Relaxed structures from a DFT study of Ir on Cu's site at the top of the slip by 1/6[11-2] on (111) in Cu (Fm-3m)

They can include metastable forms and reference structures, such as a clean host or a free molecule. Learned potentials proposed many of the starting structures, and made any amorphous part.

A guest at one site (Cu131Ir), relaxed in r2SCAN with the slip held:
132
Lattice="7.5852 -4.3793 0 0 8.7586 0 -0.5942 -0.343 22.775" pbc="T T T"
Cu 6.32 -3.648 0.994
Cu 2.528 -1.459 0.993
Cu 5.057 -1.46 0.994
Cu 1.264 0.73 0.993
Cu 3.793 0.729 0.992
Cu 6.322 0.73 0.994
Cu 0.001 2.919 0.993
Cu 2.528 2.92 0.992
Cu 5.056 2.919 0.992
Cu 1.264 5.11 0.994
Cu 3.793 5.109 0.994
Cu 0.001 7.298 0.994
Cu 5.057 -2.919 3.06
Cu 1.264 -0.73 3.057
Cu 3.792 -0.73 3.055
Cu 6.322 -0.73 3.056
Cu 0 1.459 3.057
Cu 2.528 1.459 3.052
Cu 5.056 1.459 3.053
Cu 1.264 3.649 3.055
Cu 3.792 3.649 3.053
Cu 6.32 3.649 3.055
Cu 0.001 5.839 3.06
Cu 2.529 5.84 3.056
Cu 3.793 -2.185 5.122
Cu 6.323 -2.191 5.123
Cu -0.002 -0.001 5.12
Cu 2.529 0 5.115
Cu 5.058 -0.001 5.118
Cu 1.264 2.19 5.115
Cu 3.793 2.19 5.112
Cu 6.318 2.186 5.116
Cu 0.004 4.377 5.122
Cu 2.528 4.381 5.118
Cu 5.052 4.378 5.116
Cu 1.265 6.572 5.123
Cu 6.311 -3.653 7.18
Cu 2.529 -1.459 7.188
Cu 5.06 -1.459 7.189
Cu 1.253 0.724 7.172
Cu 3.804 0.725 7.17
Cu 6.329 0.725 7.18
Cu 0.001 2.92 7.188
Cu 2.53 2.932 7.17
Cu 5.059 2.921 7.175
Cu 1.267 5.112 7.189
Cu 3.792 5.118 7.18
Cu -0.008 7.292 7.18
Cu 5.094 1.46 9.245
Cu 3.811 3.682 9.245
Cu 5.054 -2.915 9.255
Cu 1.237 -0.76 9.25
Cu 3.809 -0.746 9.273
Cu 6.328 -0.731 9.257
Cu -0.039 1.452 9.25
Ir 2.528 1.459 9.289
Cu 6.312 3.644 9.25
Cu 1.258 3.671 9.273
Cu 0.003 5.834 9.255
Cu 2.531 5.845 9.257
Cu 4.471 -1.817 11.393
Cu 6.99 -1.797 11.386
Cu 0.687 0.396 11.368
Cu 3.209 0.359 11.442
Cu 5.727 0.385 11.386
Cu 1.915 2.6 11.442
Cu 4.447 2.568 11.363
Cu 6.991 2.581 11.375
Cu 0.662 4.781 11.393
Cu 3.197 4.767 11.386
Cu 5.731 4.764 11.375
Cu 1.939 6.952 11.386
Cu 6.994 -3.263 13.443
Cu 5.723 3.304 13.435
Cu 0.671 7.688 13.443
Cu 3.204 -1.083 13.469
Cu 5.726 -1.072 13.452
Cu 1.931 1.115 13.467
Cu 4.466 1.119 13.463
Cu 6.986 1.122 13.451
Cu 0.664 3.316 13.469
Cu 3.202 3.308 13.463
Cu 1.935 5.495 13.452
Cu 4.465 5.489 13.451
Cu 5.726 -2.532 15.511
Cu 1.933 -0.345 15.519
Cu 4.463 -0.342 15.523
Cu 6.987 -0.339 15.52
Cu 0.668 1.846 15.519
Cu 3.198 1.846 15.523
Cu 5.729 1.851 15.516
Cu 1.935 4.036 15.523
Cu 4.467 4.035 15.516
Cu 6.991 4.036 15.509
Cu 0.671 6.225 15.511
Cu 3.2 6.22 15.52
Cu 4.463 -1.803 17.58
Cu 6.99 -1.803 17.578
Cu 0.668 0.386 17.579
Cu 3.198 0.386 17.583
Cu 5.726 0.39 17.581
Cu 1.933 2.576 17.583
Cu 4.463 2.577 17.58
Cu 6.993 2.576 17.577
Cu 0.67 4.767 17.58
Cu 3.201 4.764 17.581
Cu 5.727 4.768 17.577
Cu 1.934 6.955 17.578
Cu 6.991 -3.262 19.643
Cu 3.198 -1.073 19.644
Cu 5.727 -1.072 19.64
Cu 1.933 1.116 19.642
Cu 4.462 1.117 19.644
Cu 6.991 1.117 19.644
Cu 0.669 3.306 19.644
Cu 3.198 3.305 19.644
Cu 5.728 3.307 19.639
Cu 1.935 5.496 19.64
Cu 4.463 5.496 19.644
Cu 0.67 7.686 19.643
Cu 5.726 -2.532 21.705
Cu 1.934 -0.343 21.705
Cu 4.463 -0.343 21.705
Cu 6.99 -0.343 21.706
Cu 0.67 1.846 21.705
Cu 3.198 1.846 21.706
Cu 5.727 1.848 21.705
Cu 1.934 4.037 21.705
Cu 4.464 4.036 21.705
Cu 6.99 4.036 21.706
Cu 0.671 6.225 21.705
Cu 3.198 6.225 21.706

A guest at one site (Cu131Ir), relaxed in r2SCAN with the slip held:
132
Lattice="7.5852 -4.3793 0 0 8.7586 0 -0.5942 -0.343 22.775" pbc="T T T"
Cu 6.321 -3.65 0.989
Cu 2.529 -1.46 0.989
Cu 5.058 -1.461 0.99
Cu 1.264 0.73 0.985
Cu 3.793 0.73 0.989
Cu 6.321 0.73 0.994
Cu 0 2.92 0.989
Cu 2.528 2.92 0.989
Cu 5.055 2.918 0.99
Cu 1.264 5.111 0.99
Cu 3.792 5.11 0.994
Cu -0.001 7.299 0.989
Cu 1.264 -0.731 3.047
Cu -0.001 1.461 3.047
Cu 2.529 1.46 3.047
Cu 5.059 -2.922 3.055
Cu 3.797 -0.732 3.051
Cu 6.325 -0.731 3.056
Cu 5.054 1.457 3.055
Cu 3.789 3.648 3.055
Cu 6.317 3.647 3.052
Cu 1.264 3.654 3.051
Cu -0.001 5.843 3.055
Cu 2.529 5.843 3.056
Cu 3.798 -2.193 5.12
Cu 6.319 -2.189 5.119
Cu -0.015 -0.009 5.097
Cu 2.544 -0.009 5.096
Cu 5.063 -0.002 5.12
Cu 1.264 2.208 5.096
Cu 3.794 2.191 5.119
Cu 6.316 2.185 5.12
Cu 0 4.386 5.12
Cu 2.53 4.386 5.12
Cu 5.05 4.377 5.12
Cu 1.264 6.566 5.119
Cu 6.292 -3.649 7.193
Cu 2.543 -1.484 7.193
Cu 5.058 -1.46 7.192
Ir 1.264 0.73 7.192
Cu 3.821 0.729 7.192
Cu 6.321 0.729 7.192
Cu -0.014 2.945 7.193
Cu 2.542 2.944 7.192
Cu 5.056 2.919 7.191
Cu 1.264 5.11 7.192
Cu 3.792 5.11 7.192
Cu -0.014 7.274 7.193
Cu 5.049 -2.918 9.265
Cu 1.263 -0.744 9.291
Cu 3.796 -0.731 9.268
Cu 6.316 -0.729 9.267
Cu -0.013 1.466 9.291
Cu 2.547 1.47 9.289
Cu 5.064 1.461 9.263
Cu 6.315 3.646 9.264
Cu 1.265 3.653 9.268
Cu 3.797 3.655 9.263
Cu -0.002 5.832 9.265
Cu 2.527 5.835 9.267
Cu 4.461 -1.804 11.386
Cu 6.987 -1.798 11.396
Cu 0.672 0.388 11.397
Cu 3.201 0.385 11.397
Cu 5.724 0.388 11.387
Cu 1.933 2.58 11.397
Cu 4.46 2.575 11.379
Cu 6.995 2.578 11.385
Cu 0.668 4.765 11.386
Cu 3.198 4.763 11.387
Cu 5.73 4.769 11.385
Cu 1.936 6.95 11.396
Cu 6.99 1.116 13.449
Cu 5.726 3.306 13.447
Cu 4.462 5.496 13.449
Cu 6.991 -3.262 13.454
Cu 3.199 -1.073 13.455
Cu 5.723 -1.072 13.455
Cu 1.935 1.117 13.457
Cu 4.465 1.119 13.454
Cu 0.67 3.307 13.455
Cu 3.201 3.307 13.454
Cu 1.934 5.492 13.455
Cu 0.67 7.686 13.454
Cu 5.726 -2.533 15.513
Cu 1.935 -0.344 15.517
Cu 4.462 -0.341 15.517
Cu 6.99 -0.343 15.515
Cu 0.67 1.847 15.517
Cu 3.199 1.847 15.515
Cu 5.728 1.846 15.515
Cu 1.935 4.035 15.517
Cu 4.463 4.038 15.515
Cu 6.99 4.035 15.514
Cu 0.669 6.226 15.513
Cu 3.198 6.225 15.515
Cu 4.463 -1.802 17.575
Cu 6.99 -1.803 17.578
Cu 0.669 0.386 17.576
Cu 3.198 0.387 17.579
Cu 5.727 0.387 17.579
Cu 1.934 2.576 17.579
Cu 4.463 2.577 17.575
Cu 6.991 2.577 17.579
Cu 0.671 4.766 17.575
Cu 3.198 4.767 17.579
Cu 5.727 4.766 17.579
Cu 1.933 6.955 17.578
Cu 6.992 -3.263 19.64
Cu 3.199 -1.073 19.639
Cu 5.726 -1.074 19.641
Cu 1.934 1.116 19.639
Cu 4.463 1.118 19.639
Cu 6.992 1.116 19.639
Cu 0.67 3.307 19.639
Cu 3.199 3.306 19.639
Cu 5.726 3.306 19.641
Cu 1.933 5.495 19.641
Cu 4.462 5.497 19.639
Cu 0.67 7.686 19.64
Cu 5.727 -2.533 21.702
Cu 1.935 -0.343 21.701
Cu 4.463 -0.343 21.703
Cu 6.99 -0.343 21.703
Cu 0.67 1.848 21.701
Cu 3.198 1.846 21.701
Cu 5.727 1.846 21.703
Cu 1.935 4.037 21.703
Cu 4.462 4.037 21.703
Cu 6.99 4.036 21.701
Cu 0.67 6.227 21.702
Cu 3.198 6.225 21.703

A guest at one site (Cu131Ir), relaxed in r2SCAN with the slip held:
132
Lattice="7.5852 -4.3793 0 0 8.7586 0 -0.5942 -0.343 22.775" pbc="T T T"
Cu 6.32 -3.648 0.982
Cu 2.532 -1.462 0.986
Cu 5.06 -1.461 0.989
Cu 1.265 0.731 0.982
Cu 3.79 0.727 0.989
Cu 6.32 0.733 0.989
Cu 0 2.924 0.986
Cu 2.525 2.919 0.989
Cu 5.053 2.918 0.987
Cu 1.265 5.112 0.989
Cu 3.794 5.107 0.989
Cu 0 7.297 0.982
Cu 1.28 -0.739 3.031
Cu 0 1.478 3.031
Cu 6.306 3.641 3.031
Cu 5.054 -2.918 3.053
Cu 3.799 -0.732 3.054
Cu 6.32 -0.724 3.054
Cu 2.531 1.461 3.053
Cu 5.052 1.455 3.055
Cu 3.786 3.647 3.055
Cu 1.265 3.656 3.054
Cu 0 5.836 3.053
Cu 2.533 5.835 3.054
Cu 3.793 -2.19 5.127
Cu 6.306 -2.164 5.128
Ir 0 0 5.127
Cu 2.558 0 5.127
Cu 5.057 0 5.127
Cu 1.279 2.215 5.127
Cu 3.793 2.19 5.127
Cu 6.306 2.164 5.127
Cu 0 4.379 5.127
Cu 2.528 4.38 5.127
Cu 5.027 4.379 5.127
Cu 1.279 6.543 5.128
Cu 6.306 -3.641 7.223
Cu 2.531 -1.461 7.201
Cu 5.052 -1.456 7.2
Cu 1.28 0.739 7.222
Cu 3.799 0.732 7.199
Cu 6.32 0.724 7.2
Cu 0 2.923 7.201
Cu 2.533 2.924 7.199
Cu 5.054 2.918 7.2
Cu 1.265 5.103 7.2
Cu 3.786 5.111 7.2
Cu 0 7.282 7.223
Cu 5.054 -2.918 9.269
Cu 1.265 -0.73 9.274
Cu 3.791 -0.728 9.266
Cu 6.32 -0.733 9.266
Cu 0 1.461 9.274
Cu 2.532 1.462 9.268
Cu 5.06 1.461 9.265
Cu 1.265 3.647 9.266
Cu 6.319 3.648 9.273
Cu 3.795 3.652 9.265
Cu 0 5.836 9.269
Cu 2.525 5.84 9.266
Cu 4.46 -1.802 11.387
Cu 6.991 -1.802 11.389
Cu 0.67 0.387 11.39
Cu 3.2 0.388 11.387
Cu 5.727 0.386 11.384
Cu 1.936 2.577 11.387
Cu 4.462 2.576 11.386
Cu 6.992 2.577 11.388
Cu 0.669 4.764 11.387
Cu 3.197 4.767 11.384
Cu 5.728 4.767 11.388
Cu 1.935 6.955 11.389
Cu 1.935 1.117 13.45
Cu 6.99 1.117 13.449
Cu 5.726 3.306 13.45
Cu 4.462 5.496 13.449
Cu 6.991 -3.262 13.452
Cu 3.198 -1.072 13.452
Cu 5.726 -1.073 13.451
Cu 4.464 1.116 13.451
Cu 0.671 3.306 13.452
Cu 3.198 3.308 13.451
Cu 1.934 5.496 13.451
Cu 0.671 7.685 13.452
Cu 5.726 -2.533 15.513
Cu 1.934 -0.343 15.513
Cu 4.463 -0.343 15.514
Cu 6.992 -0.343 15.51
Cu 0.67 1.846 15.513
Cu 3.199 1.847 15.51
Cu 5.727 1.847 15.514
Cu 1.934 4.037 15.514
Cu 4.463 4.036 15.514
Cu 6.99 4.036 15.511
Cu 0.669 6.226 15.513
Cu 3.199 6.226 15.51
Cu 4.462 -1.803 17.575
Cu 6.991 -1.802 17.574
Cu 0.67 0.387 17.574
Cu 3.199 0.388 17.574
Cu 5.728 0.386 17.574
Cu 1.935 2.576 17.574
Cu 4.462 2.576 17.575
Cu 6.991 2.577 17.575
Cu 0.669 4.766 17.575
Cu 3.198 4.767 17.574
Cu 5.727 4.766 17.575
Cu 1.935 6.956 17.574
Cu 6.991 -3.262 19.636
Cu 3.199 -1.073 19.637
Cu 5.726 -1.073 19.637
Cu 1.934 1.116 19.636
Cu 4.463 1.116 19.638
Cu 6.991 1.117 19.636
Cu 0.67 3.306 19.637
Cu 3.198 3.307 19.638
Cu 5.727 3.306 19.636
Cu 1.934 5.495 19.637
Cu 4.463 5.496 19.636
Cu 0.671 7.685 19.636
Cu 5.727 -2.532 21.698
Cu 1.934 -0.343 21.699
Cu 4.463 -0.343 21.703
Cu 6.991 -0.342 21.699
Cu 0.67 1.847 21.699
Cu 3.197 1.846 21.699
Cu 5.726 1.847 21.699
Cu 1.934 4.036 21.703
Cu 4.462 4.036 21.699
Cu 6.991 4.036 21.696
Cu 0.671 6.226 21.698
Cu 3.2 6.225 21.699

A guest at one site (Cu131Ir), relaxed in r2SCAN with the slip held:
132
Lattice="7.5852 -4.3793 0 0 8.7586 0 -0.5942 -0.343 22.775" pbc="T T T"
Cu 6.291 -3.649 0.997
Cu 2.543 -1.485 0.997
Cu 5.057 -1.46 0.997
Ir 1.264 0.73 0.997
Cu 3.822 0.73 0.997
Cu 6.321 0.73 0.997
Cu -0.015 2.945 0.997
Cu 2.543 2.945 0.997
Cu 5.057 2.92 0.997
Cu 1.264 5.109 0.997
Cu 3.792 5.11 0.997
Cu -0.015 7.273 0.997
Cu 5.051 -2.917 3.07
Cu 1.264 -0.748 3.093
Cu 3.795 -0.731 3.071
Cu 6.316 -0.726 3.07
Cu -0.015 1.469 3.093
Cu 2.544 1.469 3.093
Cu 5.063 1.462 3.07
Cu 6.318 3.648 3.071
Cu 1.264 3.652 3.071
Cu 3.797 3.654 3.07
Cu -0.001 5.833 3.07
Cu 2.529 5.833 3.07
Cu 3.789 -2.189 5.135
Cu 6.317 -2.188 5.138
Cu -0.001 -0.001 5.142
Cu 2.529 -0.001 5.142
Cu 5.055 0.002 5.135
Cu 1.264 2.191 5.142
Cu 3.796 2.192 5.138
Cu 6.324 2.191 5.135
Cu -0.001 4.376 5.135
Cu 2.529 4.376 5.135
Cu 5.059 4.382 5.135
Cu 1.264 6.565 5.138
Cu 6.321 -3.649 7.2
Cu 2.528 -1.46 7.2
Cu 5.056 -1.459 7.2
Cu 1.264 0.73 7.203
Cu 3.793 0.731 7.2
Cu 6.321 0.73 7.196
Cu 0 2.919 7.2
Cu 2.529 2.919 7.2
Cu 5.058 2.92 7.2
Cu 1.264 5.108 7.2
Cu 3.792 5.109 7.196
Cu 0 7.299 7.2
Cu 5.056 -2.92 9.262
Cu 1.264 -0.731 9.264
Cu 3.792 -0.729 9.263
Cu 6.321 -0.729 9.262
Cu -0.001 1.46 9.264
Cu 2.529 1.46 9.264
Cu 5.057 1.459 9.262
Cu 1.264 3.649 9.263
Cu 6.322 3.65 9.264
Cu 3.792 3.65 9.262
Cu -0.001 5.839 9.262
Cu 2.529 5.839 9.262
Cu 4.464 -1.803 11.379
Cu 6.991 -1.803 11.382
Cu 0.669 0.386 11.381
Cu 3.198 0.387 11.382
Cu 5.727 0.387 11.382
Cu 1.934 2.576 11.382
Cu 4.463 2.576 11.379
Cu 6.991 2.577 11.383
Cu 0.671 4.767 11.379
Cu 3.198 4.766 11.382
Cu 5.727 4.766 11.383
Cu 1.934 6.956 11.382
Cu 6.991 -3.263 13.445
Cu 3.199 -1.073 13.444
Cu 5.726 -1.073 13.445
Cu 1.934 1.117 13.445
Cu 4.463 1.118 13.444
Cu 6.992 1.116 13.444
Cu 0.67 3.307 13.444
Cu 3.199 3.306 13.444
Cu 5.726 3.306 13.446
Cu 1.933 5.495 13.445
Cu 4.462 5.497 13.444
Cu 0.67 7.686 13.445
Cu 5.727 -2.533 15.506
Cu 1.935 -0.343 15.506
Cu 4.463 -0.343 15.507
Cu 6.99 -0.343 15.507
Cu 0.67 1.847 15.506
Cu 3.198 1.846 15.505
Cu 5.727 1.846 15.507
Cu 1.935 4.036 15.507
Cu 4.462 4.037 15.507
Cu 6.991 4.036 15.506
Cu 0.67 6.226 15.506
Cu 3.198 6.225 15.507
Cu 4.464 -1.803 17.568
Cu 6.991 -1.802 17.568
Cu 0.67 0.387 17.565
Cu 3.199 0.387 17.568
Cu 5.727 0.387 17.572
Cu 1.934 2.577 17.568
Cu 4.461 2.576 17.568
Cu 6.99 2.577 17.568
Cu 0.67 4.767 17.568
Cu 3.198 4.766 17.572
Cu 5.727 4.765 17.568
Cu 1.935 6.956 17.568
Cu 6.99 -3.262 19.626
Cu 3.202 -1.075 19.63
Cu 5.73 -1.074 19.634
Cu 1.936 1.118 19.627
Cu 4.46 1.114 19.634
Cu 6.99 1.12 19.634
Cu 0.67 3.31 19.63
Cu 3.195 3.306 19.634
Cu 5.723 3.304 19.631
Cu 1.935 5.499 19.634
Cu 4.465 5.494 19.634
Cu 0.67 7.684 19.626
Cu 5.724 -2.531 21.698
Cu 1.95 -0.352 21.676
Cu 4.469 -0.345 21.699
Cu 6.99 -0.337 21.699
Cu 3.201 1.848 21.698
Cu 5.722 1.842 21.699
Cu 0.67 1.864 21.676
Cu 1.935 4.043 21.699
Cu 4.456 4.034 21.699
Cu 6.976 4.027 21.676
Cu 0.67 6.223 21.698
Cu 3.203 6.222 21.699

A guest at one site (Cu131Ir), relaxed in r2SCAN with the slip held:
132
Lattice="7.5852 -4.3793 0 0 8.7586 0 -0.5942 -0.343 22.775" pbc="T T T"
Cu 6.326 -3.645 1.004
Cu 2.527 -1.466 1.005
Cu 5.057 -1.466 1.005
Cu 1.261 0.728 1.005
Cu 3.793 0.712 1.027
Cu 6.324 0.728 1.006
Cu -0.006 2.922 1.005
Cu 2.513 2.929 1.027
Cu 5.072 2.928 1.027
Cu 1.259 5.113 1.005
Cu 3.793 5.112 1.006
Cu 0.006 7.301 1.004
Cu 5.058 -2.922 3.07
Cu 1.267 -0.729 3.07
Cu 3.793 -0.734 3.073
Cu 6.318 -0.729 3.07
Cu 0.002 1.462 3.07
Cu 2.527 1.459 3.077
Cu 5.058 1.459 3.077
Cu 1.261 3.651 3.073
Cu 3.792 3.651 3.077
Cu 6.324 3.651 3.072
Cu -0.002 5.841 3.07
Cu 2.528 5.836 3.07
Cu 3.793 -2.191 5.135
Cu 6.321 -2.189 5.131
Cu 0.001 0.001 5.135
Cu 2.528 0 5.135
Cu 5.057 0 5.136
Cu 1.264 2.19 5.135
Cu 3.792 2.19 5.138
Cu 6.321 2.19 5.135
Cu -0.001 4.38 5.135
Cu 2.528 4.379 5.136
Cu 5.057 4.379 5.135
Cu 1.264 6.569 5.131
Cu 6.321 -3.649 7.196
Cu 2.528 -1.46 7.196
Cu 5.057 -1.46 7.196
Cu 1.265 0.73 7.197
Cu 3.793 0.729 7.197
Cu 6.321 0.73 7.197
Cu 0 2.919 7.196
Cu 2.528 2.92 7.197
Cu 5.057 2.92 7.197
Cu 1.264 5.11 7.196
Cu 3.793 5.109 7.197
Cu 0 7.298 7.196
Cu 5.056 -2.919 9.26
Cu 1.263 -0.73 9.26
Cu 3.792 -0.73 9.26
Cu 6.322 -0.729 9.259
Cu 0 1.459 9.26
Cu 2.529 1.46 9.26
Cu 5.057 1.46 9.26
Cu 1.263 3.649 9.26
Cu 3.793 3.649 9.26
Cu 6.322 3.65 9.259
Cu 0 5.838 9.26
Cu 2.529 5.84 9.259
Cu 4.462 -1.803 11.379
Cu 6.991 -1.802 11.378
Cu 0.669 0.387 11.379
Cu 3.198 0.387 11.378
Cu 5.727 0.387 11.378
Cu 1.934 2.576 11.378
Cu 4.462 2.576 11.378
Cu 6.991 2.577 11.378
Cu 0.669 4.766 11.379
Cu 3.199 4.767 11.378
Cu 5.728 4.766 11.378
Cu 1.935 6.955 11.378
Cu 6.99 -3.262 13.442
Cu 3.198 -1.072 13.442
Cu 5.727 -1.073 13.442
Cu 1.934 1.117 13.441
Cu 4.463 1.116 13.441
Cu 6.991 1.117 13.443
Cu 0.67 3.306 13.442
Cu 3.198 3.307 13.441
Cu 5.726 3.306 13.441
Cu 1.934 5.496 13.442
Cu 4.463 5.496 13.443
Cu 0.67 7.685 13.442
Cu 5.727 -2.532 15.507
Cu 1.934 -0.343 15.503
Cu 4.463 -0.343 15.503
Cu 6.992 -0.344 15.503
Cu 0.67 1.846 15.503
Cu 3.199 1.847 15.5
Cu 5.727 1.846 15.503
Cu 1.934 4.037 15.503
Cu 4.462 4.036 15.503
Cu 6.99 4.036 15.503
Cu 0.67 6.226 15.507
Cu 3.198 6.227 15.503
Cu 4.463 -1.8 17.568
Cu 6.993 -1.805 17.568
Cu 0.667 0.385 17.566
Cu 3.199 0.385 17.561
Cu 5.73 0.385 17.565
Cu 1.933 2.577 17.561
Cu 4.464 2.577 17.561
Cu 6.989 2.574 17.568
Cu 0.673 4.765 17.568
Cu 3.198 4.77 17.565
Cu 5.723 4.765 17.568
Cu 1.933 6.959 17.568
Cu 6.985 -3.265 19.634
Cu 3.198 -1.076 19.632
Cu 5.732 -1.077 19.633
Cu 1.919 1.108 19.611
Cu 4.478 1.108 19.611
Cu 6.997 1.114 19.634
Cu 0.667 3.308 19.632
Cu 3.198 3.324 19.611
Cu 5.73 3.308 19.633
Cu 1.934 5.502 19.633
Cu 4.464 5.502 19.634
Cu 0.665 7.681 19.634
Cu 5.727 -2.532 21.707
Cu 1.919 -0.369 21.707
Cu 4.477 -0.369 21.707
Cu 6.991 -0.343 21.707
Cu 0.64 1.847 21.707
Ir 3.198 1.847 21.707
Cu 5.756 1.847 21.706
Cu 6.991 4.036 21.707
Cu 1.919 4.062 21.707
Cu 4.477 4.062 21.706
Cu 0.67 6.226 21.707
Cu 3.198 6.226 21.707
